Relaxed point defects in BiAg3Al4O12 (Im-3)

Each is one defect in a periodic cell, named by the atoms that it adds and removes. Nearby atoms may have rearranged, and its site needn't be the most stable one. Unless it was free, the lattice is the bulk crystal's, which may come from another functional.

One O vacancy (Ag12Al16Bi4O47), relaxed in r2SCAN:
79
Lattice="7.3386 7.3386 0 0 -7.3386 7.3386 7.3386 0 -7.3386" pbc="T T T"
O 9.605 3.638 -5.863
O 12.365 3.686 -5.85
Al 9.406 1.796 -5.468
Al 12.843 5.53 -5.522
O 5.972 0.067 -5.182
O 8.705 0.067 -5.182
O 11.107 1.479 -5.011
O 10.999 5.844 -5.029
Ag 7.339 -3.644 -3.66
Ag 7.339 0.052 -3.679
O 8.815 2.294 -3.742
O 13.2 2.329 -3.656
O 8.84 5.023 -3.657
O 13.17 5.051 -3.69
Bi 11.097 3.716 -3.618
Ag 10.977 7.328 -3.647
O 11.028 1.5 -2.293
O 11.031 5.828 -2.298
O 5.95 0.044 -2.209
O 8.727 0.044 -2.209
Al 5.566 -1.816 -1.832
Al 9.111 -1.816 -1.832
Al 5.513 1.843 -1.834
Al 9.165 1.843 -1.834
Al 12.879 1.84 -1.817
Al 9.193 5.484 -1.843
O 9.655 3.67 -1.508
O 12.39 3.68 -1.514
O 7.339 -2.044 -1.406
O 7.339 2.235 -1.406
O 7.339 5.181 -1.361
O 7.339 -5.297 -1.345
Ag 3.685 -3.662 -0.008
Ag 10.992 -3.662 -0.008
O 2.175 -1.361 -0.007
O 5.181 -1.358 0.007
O 9.497 -1.358 0.007
O 12.502 -1.361 -0.007
Bi 7.339 -0.157 -0.004
Ag 3.68 0.01 -0.006
Ag 10.997 0.01 -0.006
O 2.164 1.389 0.035
O 5.163 1.384 -0.005
O 9.514 1.384 -0.005
O 12.513 1.389 0.035
Ag 7.339 3.685 -0.003
Ag 7.339 -3.845 0.178
O 7.339 -2.09 1.436
O 7.339 2.224 1.377
O 7.339 5.188 1.366
O 2.313 -3.652 1.489
O 5.073 -3.701 1.475
Al 1.835 -1.809 1.817
Al 5.55 1.845 1.818
Al 9.127 1.845 1.818
Al 5.271 -5.543 1.87
Al 5.533 -1.836 1.857
Al 9.144 -1.836 1.857
O 5.973 0.021 2.197
O 8.704 0.021 2.197
O 3.57 -5.859 2.328
O 3.678 -1.494 2.31
O 5.862 -5.045 3.597
Ag 7.339 -3.671 3.627
O 1.507 -2.288 3.649
O 1.477 -5.01 3.682
Bi 3.58 -3.622 3.72
O 5.837 -2.316 3.682
Ag 3.701 -0.01 3.692
Ag 7.339 -0.005 3.673
O 3.649 -5.839 5.045
O 3.646 -1.51 5.041
O 5.959 -0.031 5.171
O 8.718 -0.031 5.171
Al 1.798 -5.498 5.522
Al 5.484 -1.855 5.496
O 2.287 -3.659 5.825
O 5.022 -3.669 5.83
Bi 7.339 -0.067 7.217
